Relaxed point defects in AlNiPt2 (P4/mmm)

Each is one defect in a periodic cell, named by the atoms that it adds and removes. Nearby atoms may have rearranged, and its site needn't be the most stable one. Unless it was free, the lattice is the bulk crystal's, which may come from another functional.

One interstitial H atom (Al2HNi2Pt4, net moment 0.9 μB), relaxed in r2SCAN with the lattice free:
9
Lattice="-11.7909 -3.9342 -7.1282 -7.8605 0 0.0002 -11.7908 0.0029 -3.5656" pbc="T T T"
Ni -21.732 -2.24 -7.072
H -17.802 -2.081 -5.307
Pt -15.815 -2.081 -5.307
Pt -11.928 -2.081 -5.307
Ni -6.011 -1.921 -3.542
Al -15.706 -0.112 -3.526
Al -12.036 -0.112 -3.526
Pt -9.941 -0.139 -1.945
Pt -6.011 -0.089 -1.541
